Relaxed structures from a DFT study of interstitial H in amorphous Ga-Zn oxide (Ga:Zn = 1:1)

They can include metastable forms and reference structures, such as a clean host or a free molecule. Learned potentials proposed many of the starting structures, and made any amorphous part.

A periodic cell (Ga36HO90Zn36, charge +1), relaxed in HSE06:
163
Lattice="12.6413 0 0 0 12.6413 0 0 0 12.6413" pbc="T T T"
O 11.279 1.418 0.082
O 7.948 12.007 0.163
Ga 10.422 2.95 0.337
Zn 8.762 7.834 0.395
O 5.628 9.822 0.362
O 3.938 2.628 0.571
O 11.438 4.474 0.646
Ga 4.225 10.962 0.881
O 8.939 5.694 0.981
O 6.416 4.44 1.141
Ga 11.553 9.399 1.051
Zn 7.611 0.957 1.248
Zn 12.246 0.31 1.269
O 2.286 7.602 1.274
O 11.066 11.237 1.308
Zn 2.655 1.241 1.388
O 11.31 7.542 1.494
O 1.366 12.381 1.474
O 9.082 2.79 1.635
Zn 6.28 8.25 1.592
Zn 7.251 10.827 1.587
Ga 5.341 3.036 1.691
O 8.063 9.022 1.839
Ga 10.85 5.802 1.903
Ga 8.06 4.428 2.091
O 5.522 11.703 2.116
Zn 0.577 7.445 2.283
O 0.366 9.478 2.348
O 1.478 2.566 2.514
O 3.292 10.327 2.47
Ga 1.556 10.926 2.522
O 6.615 1.975 2.566
Zn 3.456 8.351 2.679
O 12.616 5.668 2.756
O 8.465 12.121 2.759
Ga 10.253 11.734 2.941
O 11.323 0.618 3.116
O 3.597 0.954 3.144
Zn 10.144 2.17 3.143
O 5.292 7.844 3.102
Ga 0.638 4.052 3.153
O 9.837 4.931 3.22
O 4.459 3.549 3.336
Zn 8.964 8.984 3.567
Ga 4.698 12.259 3.626
O 7.197 4.872 3.677
Ga 2.864 2.557 3.828
O 10.485 10.195 3.834
O 11.797 3.186 4.061
Ga 7.075 1.759 4.293
O 1.003 11.361 4.272
O 2.048 4.284 4.379
O 2.802 7.52 4.422
Zn 12.291 9.891 4.357
Zn 7.641 11.465 4.42
Ga 5.654 4.315 4.533
O 9.621 7.456 4.476
O 7.282 9.635 4.462
Zn 12.567 1.355 4.563
O 8.897 1.764 4.56
Zn 8.414 5.957 4.687
Ga 6.118 8.29 4.703
O 6.199 0.148 4.787
Ga 10.715 4.495 4.781
Ga 2.914 5.733 5.012
H 3.551 7.882 4.986
O 1.91 1.519 5.22
O 12.617 8.266 5.265
O 3.861 11.666 5.273
Ga 2.083 12.263 5.432
O 6.381 2.915 5.521
O 4.668 5.503 5.498
O 11.55 5.798 5.721
O 7.103 7.026 5.727
Ga 10.92 7.654 5.727
O 9.002 11.75 5.745
Ga 9.659 0.81 5.951
O 9.263 4.388 6.013
O 4.783 8.372 5.963
O 11.463 0.883 6.091
Zn 5.274 0.028 6.468
Zn 1.463 8.168 6.492
O 2.073 6.124 6.629
Zn 4.153 10.027 6.595
O 10.729 9.408 6.794
Zn 7.771 3.121 6.915
Zn 5.388 6.679 6.994
Ga 9.231 10.475 7.011
Zn 0.234 5.773 7.1
Zn 2.517 1.88 7.241
O 2.386 9.679 7.195
O 1.47 12.406 7.162
O 9.843 6.972 7.291
Ga 8.104 7.526 7.251
O 8.777 1.533 7.373
O 3.515 3.544 7.455
Ga 10.163 5.163 7.482
O 7.873 9.304 7.534
O 4.336 0.985 7.821
Zn 12.339 1.001 7.756
O 5.308 11.084 7.852
O 11.786 4.412 7.994
Ga 2.971 5.146 7.988
O 0.216 7.563 8.098
O 6.987 6.57 8.345
Ga 11.717 9.009 8.305
Ga 1.692 10.966 8.291
O 1.039 2.144 8.433
O 6.606 3.548 8.421
O 4.192 6.363 8.539
O 9.284 11.498 8.521
Zn 4.862 2.801 8.672
Zn 6.453 9.767 8.784
Ga 9.254 0.641 8.923
O 9.192 4.542 8.915
O 0.116 10.396 8.95
Ga 0.458 3.672 9.126
Ga 4.465 12.251 9.078
O 10.944 1.418 9.242
Ga 7.389 5.001 9.152
O 1.617 5.09 9.23
O 2.848 11.58 9.632
Zn 10.413 3.279 9.768
Zn 0.966 6.91 9.794
O 10.663 8.844 9.769
O 5.29 8.591 10.037
Zn 9.385 10.274 10.063
Ga 4.134 7.169 10.176
O 8.144 1.077 10.257
O 5.405 0.009 10.546
O 4.171 2.602 10.497
O 7.43 10.18 10.514
O 12.174 3.553 10.694
O 2.449 7.615 10.826
Zn 12.258 10.695 10.831
Zn 11.654 0.72 10.949
O 10.556 11.653 10.924
O 7.266 4.792 10.995
Zn 7.207 12.194 11.028
Zn 7.558 2.672 11.16
O 12.306 6.533 11.192
O 9.477 6.888 11.317
Ga 11.034 7.914 11.335
O 0.65 12.328 11.258
O 9.431 3.496 11.527
O 4.319 5.832 11.539
Ga 6.304 9.029 11.491
Ga 2.364 11.864 11.469
Zn 3.301 3.825 11.65
Ga 4.806 1.391 11.767
Ga 8.924 5.277 11.771
Ga 12.636 4.863 11.907
O 12.559 9.178 12.06
O 1.749 4.697 12.348
Zn 6.045 5.65 12.338
Zn 1.804 8.81 12.302
O 2.882 10.34 12.335
O 6.443 1.862 12.497
O 6.79 7.496 12.461
O 10.044 9.22 12.467
O 3.658 0.08 12.57
Zn 2.696 6.335 12.555
Zn 9.689 11.29 12.571

A periodic cell (Ga36HO90Zn36, charge +1), relaxed in r2SCAN:
163
Lattice="12.6413 0 0 0 12.6413 0 0 0 12.6413" pbc="T T T"
O 11.243 1.359 0.031
Zn 2.686 6.334 0.009
O 7.947 12.05 0.148
Ga 10.419 2.917 0.301
Zn 8.841 7.818 0.446
O 5.615 9.825 0.398
O 3.881 2.621 0.579
O 11.415 4.46 0.613
Ga 11.428 9.262 0.887
O 8.895 5.596 0.962
Ga 4.166 10.908 0.96
Zn 12.279 0.201 1.104
O 6.378 4.41 1.143
Zn 7.67 1.021 1.214
O 11.059 11.115 1.237
O 2.331 7.641 1.323
Zn 2.611 1.205 1.434
O 10.789 7.581 1.411
O 9.056 2.702 1.587
Zn 6.319 8.281 1.647
Zn 7.237 10.872 1.57
Ga 5.312 2.998 1.688
O 1.327 12.316 1.666
O 8.107 9.098 1.819
Ga 10.819 5.805 1.881
Ga 8.033 4.349 2.066
O 5.478 11.633 2.188
O 0.228 9.341 2.417
O 1.465 2.556 2.531
O 6.603 1.938 2.57
O 12.613 5.722 2.634
O 3.188 10.283 2.553
Ga 1.457 10.862 2.72
Zn 0.949 7.374 2.821
Zn 3.523 8.347 2.84
O 8.52 12.089 2.755
Ga 10.308 11.674 2.891
O 11.356 0.564 3.039
Zn 10.166 2.094 3.071
Ga 0.626 4.088 3.128
H 12.121 9.505 3.067
O 3.611 0.986 3.163
O 9.845 4.85 3.198
O 5.36 7.905 3.197
O 4.454 3.564 3.339
Zn 9.056 9.001 3.514
O 7.213 4.801 3.671
Ga 4.706 12.299 3.678
Ga 2.859 2.588 3.848
O 10.693 10.144 3.794
O 11.81 3.13 3.989
O 2.402 7.418 4.184
Ga 7.083 1.785 4.301
O 9.699 7.396 4.301
O 2.031 4.305 4.374
Zn 7.667 11.465 4.408
Zn 12.613 1.317 4.455
O 8.92 1.818 4.534
Ga 5.644 4.339 4.539
O 7.449 9.618 4.529
O 0.894 11.315 4.462
Zn 8.45 5.94 4.567
O 6.234 0.149 4.822
Ga 10.708 4.38 4.771
Ga 6.21 8.325 4.789
Ga 2.93 5.814 4.926
O 12.575 8.39 5.228
O 1.917 1.511 5.251
Zn 12.001 10.292 5.255
O 3.859 11.688 5.314
O 4.69 5.602 5.448
O 6.366 2.928 5.538
O 11.76 5.693 5.492
Ga 11.055 7.425 5.474
Ga 2.081 12.264 5.517
O 7.226 6.984 5.679
O 9.065 11.777 5.713
Ga 9.687 0.855 5.921
O 11.503 0.856 6.023
O 9.316 4.399 6.041
O 5.065 8.457 6.205
Zn 1.584 8.149 6.255
Zn 5.312 0.033 6.509
O 2.148 6.166 6.599
Zn 4.168 10.03 6.605
O 10.915 9.827 6.84
Zn 7.772 3.158 6.901
Zn 0.294 5.793 7.037
Zn 5.442 6.699 7.035
O 10.004 7.018 7.121
O 2.362 9.701 7.092
Ga 9.225 10.572 7.069
Zn 2.547 1.934 7.234
Ga 8.212 7.531 7.177
O 1.391 12.369 7.223
O 8.799 1.579 7.346
O 3.578 3.56 7.415
Ga 10.186 5.192 7.515
O 7.974 9.291 7.555
Zn 12.367 1.015 7.7
O 4.331 0.991 7.841
O 11.824 4.456 7.925
O 5.334 11.093 7.89
Ga 3.015 5.164 7.954
O 0.26 7.559 8.018
O 7.098 6.594 8.304
Ga 11.782 9.001 8.258
Ga 1.711 10.911 8.314
O 1.048 2.167 8.405
O 6.625 3.563 8.42
O 4.282 6.296 8.587
O 9.096 11.545 8.597
Zn 4.877 2.817 8.692
Zn 6.469 9.706 8.766
Ga 9.214 0.691 8.922
O 9.224 4.595 8.946
Ga 0.467 3.705 9.094
O 0.222 10.27 9.088
Ga 4.472 12.253 9.104
O 10.943 1.425 9.196
Ga 7.396 5.027 9.158
O 1.645 5.107 9.191
O 10.573 8.769 9.586
Zn 0.981 6.941 9.744
O 2.843 11.577 9.654
Zn 10.402 3.267 9.773
O 5.311 8.546 10.059
Zn 9.376 10.235 10.088
Ga 4.128 7.14 10.212
O 8.093 1.108 10.258
O 4.165 2.608 10.504
O 7.403 10.174 10.524
O 5.37 0.004 10.602
O 12.172 3.545 10.659
O 2.435 7.608 10.821
Zn 11.673 0.714 10.876
Zn 12.288 10.673 10.905
O 10.604 11.648 10.868
O 7.208 4.77 10.992
Zn 7.192 12.174 10.997
Zn 7.471 2.686 11.15
O 12.235 6.505 11.069
Ga 10.919 7.84 11.147
O 9.373 6.845 11.253
O 0.635 12.325 11.434
O 9.4 3.454 11.501
Ga 6.307 9.014 11.527
Ga 2.373 11.831 11.491
Zn 3.298 3.855 11.645
O 4.295 5.816 11.598
Ga 4.756 1.389 11.807
Ga 8.88 5.232 11.767
Ga 12.614 4.878 11.874
O 12.559 9.096 12.045
O 9.968 9.252 12.205
O 1.725 4.719 12.329
Zn 6.036 5.671 12.384
Zn 1.804 8.755 12.351
O 2.866 10.304 12.365
O 6.397 1.878 12.53
O 6.805 7.493 12.53
Zn 9.677 11.342 12.505
O 3.608 0.069 12.636

A periodic cell (Ga36HO90Zn36, charge +1), relaxed in HSE06:
163
Lattice="12.6413 0 0 0 12.6413 0 0 0 12.6413" pbc="T T T"
O 11.268 1.383 0.046
O 7.952 12.054 0.159
Ga 10.417 2.926 0.298
Zn 8.85 7.818 0.447
O 5.615 9.824 0.399
O 3.892 2.616 0.585
O 11.409 4.468 0.596
Ga 11.434 9.26 0.892
O 8.894 5.588 0.958
Ga 4.163 10.9 0.961
O 6.376 4.409 1.14
Zn 12.26 0.215 1.151
Zn 7.659 1.035 1.202
O 2.339 7.633 1.293
O 11.055 11.108 1.255
Zn 2.615 1.192 1.437
O 10.803 7.573 1.405
O 9.061 2.708 1.586
Zn 6.331 8.29 1.645
Zn 7.236 10.878 1.579
Ga 5.308 3.009 1.696
O 1.319 12.308 1.663
O 8.114 9.1 1.818
Ga 10.822 5.8 1.874
Ga 8.029 4.351 2.059
O 5.462 11.619 2.197
O 0.227 9.337 2.422
O 1.468 2.56 2.526
O 3.175 10.268 2.536
O 6.597 1.942 2.568
O 12.612 5.7 2.625
Ga 1.455 10.859 2.721
Zn 0.969 7.344 2.768
Zn 3.522 8.336 2.831
O 8.517 12.076 2.77
Ga 10.3 11.665 2.901
O 11.338 0.56 3.052
Zn 10.151 2.093 3.084
Ga 0.627 4.078 3.134
H 12.13 9.49 3.073
O 3.611 0.988 3.168
O 9.853 4.852 3.192
O 5.362 7.904 3.186
O 4.454 3.56 3.344
Zn 9.05 8.999 3.525
O 7.21 4.806 3.658
Ga 4.705 12.305 3.681
Ga 2.854 2.584 3.841
O 10.687 10.145 3.807
O 11.807 3.131 3.992
O 2.396 7.39 4.145
Ga 7.075 1.785 4.297
O 9.698 7.391 4.305
O 2.034 4.296 4.37
Zn 7.668 11.468 4.428
Zn 12.596 1.324 4.48
O 8.907 1.802 4.54
Ga 5.645 4.344 4.531
O 7.433 9.62 4.512
O 0.902 11.313 4.46
Zn 8.449 5.93 4.576
O 6.225 0.155 4.82
Ga 10.717 4.394 4.762
Ga 6.205 8.323 4.777
Ga 2.923 5.812 4.916
O 1.918 1.504 5.249
O 12.565 8.397 5.271
Zn 11.996 10.29 5.26
O 3.855 11.69 5.311
O 4.681 5.596 5.438
O 6.376 2.939 5.525
O 11.762 5.696 5.496
Ga 11.053 7.42 5.472
Ga 2.079 12.261 5.519
O 7.226 6.994 5.671
O 9.052 11.778 5.741
Ga 9.677 0.853 5.929
O 11.487 0.86 6.034
O 9.323 4.404 6.024
O 5.065 8.46 6.188
Zn 1.567 8.149 6.297
Zn 5.302 0.021 6.51
O 2.142 6.169 6.585
Zn 4.17 10.024 6.614
Zn 7.759 3.141 6.912
O 10.92 9.851 6.865
Zn 5.436 6.705 7.022
Zn 0.287 5.799 7.051
O 9.993 7.013 7.112
O 2.369 9.701 7.108
Ga 9.229 10.573 7.088
Zn 2.547 1.949 7.226
Ga 8.205 7.533 7.17
O 1.38 12.355 7.219
O 8.802 1.575 7.357
O 3.576 3.571 7.429
Ga 10.177 5.191 7.502
O 7.979 9.29 7.558
Zn 12.362 1.002 7.711
O 4.328 0.992 7.839
O 11.809 4.455 7.921
Ga 3.011 5.177 7.941
O 5.333 11.097 7.893
O 0.258 7.564 8.027
O 7.096 6.583 8.286
Ga 11.786 9.008 8.266
Ga 1.714 10.913 8.32
O 1.04 2.179 8.38
O 6.623 3.564 8.432
O 4.266 6.316 8.574
O 9.096 11.544 8.611
Zn 4.87 2.819 8.699
Zn 6.481 9.72 8.778
Ga 9.218 0.686 8.93
O 9.219 4.59 8.929
Ga 0.46 3.707 9.078
O 0.234 10.262 9.094
Ga 4.474 12.261 9.103
O 10.942 1.417 9.208
Ga 7.4 5.03 9.152
O 1.625 5.116 9.154
O 10.587 8.77 9.598
O 2.852 11.581 9.648
Zn 10.405 3.272 9.767
Zn 0.985 6.939 9.751
O 5.321 8.543 10.066
Zn 9.384 10.231 10.098
Ga 4.138 7.142 10.205
O 8.094 1.109 10.254
O 4.161 2.599 10.51
O 7.405 10.176 10.536
O 5.369 0.004 10.6
O 12.175 3.559 10.643
O 2.449 7.605 10.819
Zn 11.676 0.71 10.897
Zn 12.291 10.677 10.906
O 10.602 11.646 10.885
O 7.223 4.78 10.985
Zn 7.191 12.184 11.009
Zn 7.475 2.69 11.138
O 12.248 6.514 11.082
Ga 10.929 7.841 11.155
O 9.394 6.838 11.261
O 0.652 12.324 11.401
O 9.405 3.458 11.497
Ga 6.309 9.016 11.532
Ga 2.383 11.837 11.483
O 4.308 5.815 11.58
Zn 3.304 3.842 11.661
Ga 4.759 1.387 11.807
Ga 8.887 5.232 11.767
Ga 12.614 4.878 11.866
O 12.563 9.104 12.055
O 9.98 9.248 12.211
O 1.723 4.717 12.312
Zn 1.814 8.766 12.342
Zn 6.046 5.675 12.375
O 2.877 10.313 12.352
O 6.401 1.879 12.513
O 6.811 7.498 12.527
Zn 9.681 11.333 12.521
O 3.609 0.071 12.63
Zn 2.689 6.331 12.612

A periodic cell (Ga36HO90Zn36, charge +1), relaxed in r2SCAN:
163
Lattice="12.6413 0 0 0 12.6413 0 0 0 12.6413" pbc="T T T"
O 11.317 1.429 0.08
O 7.968 12.018 0.161
Ga 10.457 2.96 0.393
O 5.65 9.806 0.38
Zn 8.891 7.834 0.505
O 3.903 2.623 0.561
O 11.496 4.484 0.709
Ga 4.238 10.945 0.883
O 8.922 5.611 1.008
Ga 11.552 9.314 1.062
Zn 12.263 0.269 1.232
O 6.383 4.426 1.158
Zn 7.625 0.947 1.271
O 2.398 7.629 1.292
O 11.086 11.174 1.321
Zn 2.639 1.228 1.378
O 10.862 7.598 1.484
O 1.373 12.348 1.497
Zn 6.303 8.227 1.635
Zn 7.244 10.833 1.562
O 9.086 2.745 1.654
Ga 5.319 3.005 1.685
Ga 10.83 5.834 1.941
O 8.071 9.064 1.85
Ga 8.027 4.362 2.096
O 5.539 11.731 2.101
O 0.369 9.391 2.376
O 1.47 2.582 2.474
O 3.325 10.341 2.507
Ga 1.562 10.873 2.52
O 6.64 2 2.576
Zn 0.966 7.478 2.741
O 12.604 5.78 2.821
Zn 3.545 8.375 2.811
O 8.482 12.151 2.765
Ga 10.263 11.711 2.935
O 11.353 0.584 3.105
O 3.598 0.976 3.126
Zn 10.137 2.081 3.127
Ga 0.631 4.082 3.099
O 5.357 7.854 3.191
O 4.455 3.553 3.334
O 9.835 4.927 3.27
Zn 8.975 8.991 3.549
Ga 4.685 12.262 3.614
O 7.211 4.831 3.7
Ga 2.85 2.583 3.817
O 10.469 10.213 3.906
O 11.808 3.157 4.012
O 2.411 7.458 4.16
Ga 7.069 1.779 4.311
O 2.03 4.314 4.347
O 1.009 11.335 4.274
Zn 12.283 9.926 4.359
Zn 7.634 11.465 4.401
Zn 12.587 1.341 4.538
Ga 5.634 4.339 4.539
O 9.654 7.475 4.468
O 7.352 9.629 4.543
O 8.903 1.815 4.592
Zn 8.443 5.98 4.603
H 12.222 6.047 4.56
O 6.201 0.156 4.782
Ga 10.659 4.344 4.814
Ga 6.157 8.299 4.803
Ga 2.913 5.838 4.891
O 1.895 1.517 5.198
O 12.578 8.257 5.229
O 3.867 11.678 5.273
O 4.656 5.584 5.445
O 11.758 5.784 5.392
Ga 2.083 12.256 5.435
O 6.353 2.927 5.547
O 7.168 6.965 5.732
Ga 10.862 7.813 5.758
O 8.954 11.778 5.776
Ga 9.654 0.821 5.972
O 11.463 0.899 6.076
O 9.325 4.366 6.088
Zn 1.627 8.192 6.212
O 4.974 8.42 6.185
Zn 5.28 0.042 6.464
O 2.107 6.189 6.56
Zn 4.167 10.042 6.59
O 10.724 9.459 6.805
Zn 7.717 3.078 6.945
Zn 5.4 6.674 7.029
Ga 9.182 10.492 7.034
Zn 0.249 5.919 7.062
O 2.351 9.737 7.072
Zn 2.5 1.891 7.222
O 9.924 6.916 7.233
O 1.459 12.438 7.168
Ga 8.142 7.484 7.252
O 8.788 1.55 7.409
O 3.513 3.545 7.404
Ga 10.113 5.116 7.614
O 7.907 9.254 7.581
Zn 12.347 1.003 7.741
O 4.322 0.988 7.815
O 11.821 4.497 7.818
Ga 2.962 5.163 7.913
O 5.337 11.094 7.862
O 0.249 7.617 8.063
Ga 11.762 9.049 8.302
Ga 1.7 10.969 8.27
O 1.013 2.19 8.405
O 6.58 3.524 8.444
O 7.042 6.534 8.364
O 4.229 6.294 8.561
O 9.257 11.485 8.562
Zn 4.818 2.807 8.67
Zn 6.427 9.708 8.777
Ga 9.253 0.625 8.954
O 9.186 4.505 9.034
O 0.132 10.431 8.984
Ga 0.41 3.736 9.053
O 1.589 5.138 9.149
Ga 4.484 12.253 9.078
O 10.956 1.406 9.244
Ga 7.351 4.967 9.204
O 2.863 11.558 9.622
O 10.648 8.821 9.711
Zn 0.976 6.954 9.771
Zn 10.358 3.182 9.879
O 5.322 8.536 10.058
Zn 9.386 10.245 10.115
Ga 4.13 7.135 10.188
O 8.163 1.086 10.305
O 5.421 0.023 10.549
O 4.15 2.595 10.491
O 7.422 10.166 10.516
O 12.139 3.618 10.636
O 2.45 7.616 10.822
Zn 11.681 0.709 10.943
Zn 12.276 10.678 10.887
O 10.588 11.665 10.921
O 7.231 4.752 11.04
Zn 7.213 12.165 11.024
Zn 7.541 2.657 11.224
O 12.285 6.545 11.151
O 9.445 6.877 11.325
Ga 10.995 7.907 11.288
O 0.662 12.32 11.306
Ga 6.344 8.984 11.517
Ga 2.381 11.833 11.464
O 9.422 3.48 11.6
Zn 3.293 3.837 11.634
O 4.311 5.798 11.556
Ga 4.79 1.388 11.771
Ga 8.891 5.271 11.802
Ga 12.626 4.892 11.893
O 12.569 9.136 12.083
O 1.74 4.711 12.33
Zn 6.028 5.662 12.386
Zn 1.816 8.766 12.36
O 10.025 9.275 12.351
O 2.885 10.314 12.351
O 6.413 1.855 12.548
O 6.827 7.47 12.524
O 3.659 0.064 12.574
Zn 2.713 6.329 12.612
Zn 9.706 11.29 12.569

A periodic cell (Ga36HO90Zn36, charge +1), relaxed in HSE06:
163
Lattice="12.6413 0 0 0 12.6413 0 0 0 12.6413" pbc="T T T"
O 11.332 1.447 0.092
O 7.97 12.014 0.169
Ga 10.453 2.966 0.39
O 5.652 9.806 0.383
Zn 8.903 7.831 0.506
O 3.916 2.618 0.573
O 11.487 4.491 0.688
Ga 4.234 10.935 0.886
O 8.921 5.609 1.002
Ga 11.561 9.313 1.057
O 6.384 4.422 1.155
Zn 12.252 0.274 1.26
Zn 7.607 0.944 1.269
O 2.4 7.623 1.256
O 11.084 11.168 1.336
Zn 2.642 1.218 1.388
O 10.882 7.59 1.468
O 1.365 12.342 1.499
Zn 6.321 8.234 1.635
Zn 7.242 10.832 1.57
O 9.093 2.758 1.658
Ga 5.318 3.015 1.697
O 8.085 9.063 1.849
Ga 10.841 5.832 1.93
Ga 8.028 4.371 2.09
O 5.525 11.716 2.115
O 0.369 9.386 2.373
O 1.48 2.594 2.473
O 3.311 10.318 2.482
Ga 1.562 10.867 2.516
O 6.63 1.996 2.579
Zn 0.983 7.455 2.694
O 12.608 5.764 2.81
Zn 3.547 8.355 2.796
O 8.481 12.14 2.773
Ga 10.259 11.706 2.943
O 11.338 0.583 3.115
O 3.601 0.982 3.136
Zn 10.125 2.084 3.141
Ga 0.636 4.078 3.113
O 5.363 7.85 3.181
O 4.458 3.555 3.341
O 9.846 4.938 3.26
Zn 8.975 8.998 3.561
Ga 4.696 12.28 3.621
O 7.213 4.835 3.689
Ga 2.848 2.585 3.815
O 10.473 10.221 3.921
O 11.808 3.161 4.013
O 2.407 7.424 4.108
Ga 7.064 1.785 4.31
Zn 12.294 9.911 4.343
O 1.022 11.327 4.269
O 2.035 4.307 4.354
Zn 7.637 11.473 4.42
Ga 5.638 4.35 4.534
O 9.653 7.479 4.481
O 7.335 9.637 4.518
Zn 12.571 1.348 4.556
O 8.891 1.798 4.597
Zn 8.45 5.968 4.619
H 12.24 6.065 4.563
O 6.198 0.167 4.789
Ga 10.678 4.371 4.798
Ga 6.158 8.301 4.79
Ga 2.908 5.843 4.881
O 1.893 1.511 5.194
O 12.572 8.274 5.271
O 3.866 11.68 5.268
O 4.648 5.581 5.438
O 11.776 5.792 5.384
Ga 2.083 12.255 5.43
O 6.363 2.942 5.538
O 7.17 6.976 5.722
Ga 10.854 7.829 5.768
O 8.947 11.777 5.801
Ga 9.645 0.818 5.979
O 11.448 0.899 6.085
O 9.339 4.383 6.059
O 4.983 8.428 6.171
Zn 1.583 8.192 6.306
Zn 5.271 0.024 6.472
O 2.104 6.196 6.55
Zn 4.165 10.036 6.593
O 10.709 9.456 6.828
Zn 7.688 3.048 6.97
Zn 5.393 6.682 7.015
Zn 0.246 5.911 7.068
O 2.362 9.738 7.104
Ga 9.178 10.492 7.053
Zn 2.497 1.899 7.215
O 9.914 6.916 7.231
Ga 8.134 7.487 7.245
O 1.453 12.429 7.159
O 8.787 1.543 7.418
O 3.508 3.552 7.421
Ga 10.103 5.116 7.595
O 7.902 9.253 7.582
Zn 12.339 0.993 7.748
O 4.319 0.988 7.817
O 11.805 4.496 7.811
Ga 2.961 5.174 7.899
O 5.33 11.096 7.87
O 0.25 7.625 8.063
O 7.041 6.521 8.344
Ga 11.761 9.054 8.31
Ga 1.701 10.98 8.277
O 1.001 2.199 8.383
O 6.571 3.523 8.468
O 4.217 6.306 8.551
O 9.258 11.482 8.574
Zn 4.804 2.805 8.685
Zn 6.431 9.716 8.79
Ga 9.256 0.619 8.962
Ga 0.402 3.737 9.036
O 9.177 4.494 9.007
O 0.134 10.433 8.978
O 1.567 5.146 9.107
Ga 4.481 12.261 9.081
Ga 7.354 4.969 9.2
O 10.952 1.4 9.255
O 2.862 11.574 9.621
O 10.662 8.821 9.724
Zn 0.979 6.95 9.774
Zn 10.358 3.189 9.871
O 5.331 8.527 10.066
Zn 9.392 10.239 10.126
Ga 4.138 7.133 10.182
O 8.158 1.083 10.297
O 4.142 2.578 10.504
O 7.423 10.165 10.527
O 5.415 0.017 10.553
O 12.138 3.631 10.617
O 2.462 7.611 10.811
Zn 12.274 10.681 10.883
O 10.583 11.665 10.935
Zn 11.681 0.706 10.962
O 7.246 4.763 11.033
Zn 7.21 12.171 11.034
Zn 7.544 2.657 11.216
O 12.297 6.549 11.157
O 9.466 6.868 11.329
Ga 11.006 7.905 11.297
O 0.67 12.317 11.289
O 4.322 5.796 11.543
Ga 6.345 8.985 11.523
Ga 2.386 11.841 11.463
O 9.424 3.483 11.595
Zn 3.299 3.821 11.655
Ga 4.792 1.381 11.779
Ga 8.897 5.272 11.803
Ga 12.624 4.889 11.882
O 12.574 9.141 12.083
O 1.736 4.707 12.308
Zn 1.829 8.775 12.345
O 2.897 10.322 12.332
Zn 6.038 5.665 12.378
O 10.037 9.272 12.354
O 6.418 1.849 12.535
O 6.834 7.474 12.521
O 3.657 0.064 12.578
Zn 2.711 6.323 12.576
Zn 9.71 11.284 12.584
